Relaxed structures: F-43m GaSb(111)A on R-3m Bi2Te2Se(0001)

4 cells of GaSb(111)A on 4 of Bi2Te2Se(0001), with [01-1] along [1-210]; the film is strained by −0.3% and −0.3% in the plane and +0.2% along its normal. The learned potential PET-MAD placed the film on the substrate, for up to three pairs of terminations. DFT then relaxed up to 6 Å on each side of the interface, with the rest of the substrate held and the rest of the film rigid, and the same atoms of each slab alone.

The strained slab of F-43m GaSb(111)A alone (28 Ga and 28 Sb atoms), relaxed in r2SCAN+rVV10:
56
Lattice="8.6126 0 0 -4.3063 7.4588 0 0 0 35.84" pbc="T T F"
Sb 4.286 0.33 6.61
Ga 0.03 2.718 6.594
Sb 2.526 3.526 6.6
Sb 6.176 3.602 6.61
Ga 1.976 6.092 6.593
Ga -2.029 6.157 6.595
Sb 8.576 0.033 6.693
Ga 4.307 0.014 9.292
Ga -2.152 3.743 9.291
Ga 2.176 3.73 9.281
Ga -0.002 0.015 9.384
Sb 2.166 1.258 10.237
Sb 6.446 1.265 10.236
Sb 0.013 4.979 10.205
Sb 4.313 4.975 10.237
Ga 2.15 1.258 12.872
Ga 6.456 1.258 12.872
Ga -0.003 4.987 12.872
Ga 4.303 4.987 12.872
Sb -0.003 2.501 13.761
Sb 4.303 2.501 13.761
Sb -2.157 6.23 13.761
Sb 2.15 6.23 13.761
Ga -0.003 2.501 16.408
Ga 4.303 2.501 16.408
Ga -2.157 6.23 16.408
Ga 2.15 6.23 16.408
Sb -0.004 0.015 17.297
Sb 4.303 0.015 17.297
Sb -2.157 3.744 17.297
Sb 2.15 3.744 17.297
Ga -0.003 0.015 19.943
Ga 4.303 0.015 19.943
Ga -2.157 3.744 19.943
Ga 2.15 3.744 19.943
Sb 2.15 1.258 20.833
Sb 6.456 1.258 20.833
Sb -0.003 4.987 20.833
Sb 4.303 4.987 20.833
Ga 2.15 1.258 23.479
Ga 6.456 1.258 23.479
Ga -0.003 4.987 23.479
Ga 4.303 4.987 23.479
Sb -0.003 2.495 24.323
Sb -2.163 6.233 24.318
Sb 2.158 6.232 24.319
Sb 4.304 2.503 24.488
Ga 0.009 2.371 26.959
Ga -2.265 6.305 26.958
Ga 2.278 6.309 26.959
Ga 4.317 2.505 27.303
Sb -2.049 3.802 27.888
Sb 2.072 3.806 27.882
Sb 0.008 7.37 27.891
Sb 0.009 0.019 28.145
Ga 0.017 4.985 29.271

The interface (24 Bi, 28 Ga, 28 Sb, 12 Se and 24 Te atoms), relaxed in r2SCAN+rVV10:
116
Lattice="8.6126 0 0 -4.3063 7.4588 0 0 0 67.2" pbc="T T F"
Te 0.008 0.005 6.551
Te 4.315 0.005 6.551
Te -2.145 3.734 6.551
Te 2.162 3.734 6.551
Bi 2.159 1.248 8.306
Bi 6.466 1.248 8.306
Bi 0.006 4.977 8.306
Bi 4.313 4.977 8.306
Se 0.005 2.49 10.157
Se 4.311 2.49 10.157
Se -2.148 6.219 10.157
Se 2.158 6.219 10.157
Bi 0 0 11.993
Bi 4.306 0 11.993
Bi -2.153 3.729 11.993
Bi 2.153 3.729 11.993
Te 2.153 1.243 13.752
Te 6.46 1.243 13.752
Te 0 4.973 13.752
Te 4.306 4.973 13.752
Te 0 2.486 16.857
Te 4.306 2.486 16.857
Te -2.153 6.216 16.857
Te 2.153 6.216 16.857
Bi 0 0 18.615
Bi 4.306 0 18.615
Bi -2.153 3.729 18.615
Bi 2.153 3.729 18.615
Se 2.153 1.243 20.462
Se 6.46 1.243 20.462
Se 0 4.973 20.462
Se 4.306 4.973 20.462
Bi 0 2.486 22.308
Bi 4.306 2.486 22.308
Bi -2.153 6.216 22.308
Bi 2.153 6.216 22.308
Te 0 0 24.067
Te 4.306 0 24.067
Te -2.153 3.729 24.067
Te 2.153 3.729 24.067
Te 2.153 1.243 27.171
Te 6.46 1.243 27.171
Te 0 4.973 27.171
Te 4.306 4.973 27.171
Bi 0 2.486 28.93
Bi 4.306 2.486 28.93
Bi -2.153 6.216 28.93
Bi 2.153 6.216 28.93
Se -4.279 7.44 30.75
Se 2.148 3.731 30.813
Se -2.15 3.761 30.763
Se -0.028 7.436 30.761
Bi 6.458 1.237 32.539
Bi 2.154 1.221 32.635
Bi -0.015 4.977 32.635
Bi 4.322 4.977 32.638
Te -0.057 2.455 34.353
Te 4.355 2.453 34.352
Te -2.162 6.217 34.443
Te 2.147 6.27 34.357
Sb 2.136 3.721 36.395
Ga 2.14 1.562 38.188
Ga 0.308 4.77 38.222
Ga 4.005 4.791 38.191
Ga 6.458 1.218 38.772
Sb -2.156 3.809 38.987
Sb -4.211 7.38 38.982
Sb -0.093 7.384 38.987
Sb 2.171 3.695 39.769
Ga -2.139 3.72 41.746
Ga -4.266 7.409 41.746
Ga -0.009 7.411 41.747
Ga 2.168 3.693 42.266
Sb 0.017 2.449 42.758
Sb 4.324 2.449 42.758
Sb -2.136 6.178 42.758
Sb 2.171 6.178 42.758
Ga 0.017 2.449 45.404
Ga 4.324 2.449 45.404
Ga -2.136 6.178 45.404
Ga 2.171 6.178 45.404
Sb 2.171 1.206 46.293
Sb 6.477 1.206 46.293
Sb 0.017 4.935 46.293
Sb 4.324 4.935 46.293
Ga 2.171 1.206 48.939
Ga 6.477 1.206 48.939
Ga 0.017 4.935 48.939
Ga 4.324 4.935 48.939
Sb 2.171 3.692 49.829
Sb 6.477 3.692 49.829
Sb 0.017 7.421 49.829
Sb 4.324 7.421 49.829
Ga 2.171 3.692 52.475
Ga 6.477 3.692 52.475
Ga 0.017 7.421 52.475
Ga 4.324 7.421 52.475
Sb 0.017 2.449 53.365
Sb 4.324 2.449 53.365
Sb -2.136 6.178 53.365
Sb 2.171 6.178 53.365
Ga 0.026 2.448 56.003
Ga 4.33 2.456 56.02
Ga -2.141 6.171 56.02
Ga 2.189 6.173 56.02
Sb 2.185 1.199 56.92
Sb 6.478 1.201 56.921
Sb 0.025 4.942 56.918
Sb 4.33 4.928 56.901
Ga 1.672 1.487 59.519
Ga 6.991 1.484 59.519
Ga 0.027 4.348 59.514
Ga 4.33 4.931 59.544
Sb 2.244 3.721 60.744
Sb 6.42 3.721 60.739
Sb 4.332 7.338 60.753

The strained slab of F-43m GaSb(111)A alone (28 Ga and 28 Sb atoms), relaxed in r2SCAN+rVV10:
56
Lattice="8.6126 0 0 -4.3063 7.4588 0 0 0 38.4" pbc="T T F"
Sb 0 7.423 6.94
Ga 2.521 0.996 8.833
Ga 6.106 1.015 8.829
Ga -0.01 5.339 8.829
Ga 4.304 4.94 9.489
Sb 0 0.08 9.633
Sb -2.053 3.636 9.631
Sb 2.055 3.638 9.633
Sb 0.009 7.418 10.448
Ga -2.104 3.667 12.401
Ga 2.142 3.671 12.398
Ga -4.29 7.447 12.399
Ga 0.018 7.415 12.941
Sb 0.02 2.441 13.421
Sb 4.326 2.441 13.421
Sb -2.133 6.171 13.421
Sb 2.173 6.171 13.421
Ga 0.02 2.441 16.067
Ga 4.326 2.441 16.067
Ga -2.133 6.171 16.067
Ga 2.173 6.171 16.067
Sb 2.173 1.198 16.957
Sb 6.479 1.198 16.957
Sb 0.02 4.928 16.957
Sb 4.326 4.928 16.957
Ga 2.173 1.198 19.603
Ga 6.479 1.198 19.603
Ga 0.02 4.928 19.603
Ga 4.326 4.928 19.603
Sb 2.173 3.684 20.492
Sb 6.479 3.684 20.492
Sb 0.02 7.414 20.492
Sb 4.326 7.414 20.492
Ga 2.173 3.684 23.139
Ga 6.479 3.684 23.139
Ga 0.02 7.414 23.139
Ga 4.326 7.414 23.139
Sb 0.02 2.441 24.028
Sb 4.326 2.441 24.028
Sb -2.133 6.171 24.028
Sb 2.173 6.171 24.028
Ga 0.028 2.44 26.667
Ga 4.333 2.448 26.683
Ga -2.139 6.163 26.684
Ga 2.191 6.165 26.683
Sb 2.188 1.191 27.583
Sb 6.48 1.193 27.584
Sb 0.028 4.934 27.581
Sb 4.333 4.921 27.565
Ga 1.674 1.48 30.182
Ga 6.994 1.477 30.182
Ga 0.03 4.34 30.177
Ga 4.332 4.924 30.207
Sb 2.247 3.714 31.407
Sb 6.423 3.713 31.403
Sb 4.335 7.33 31.416
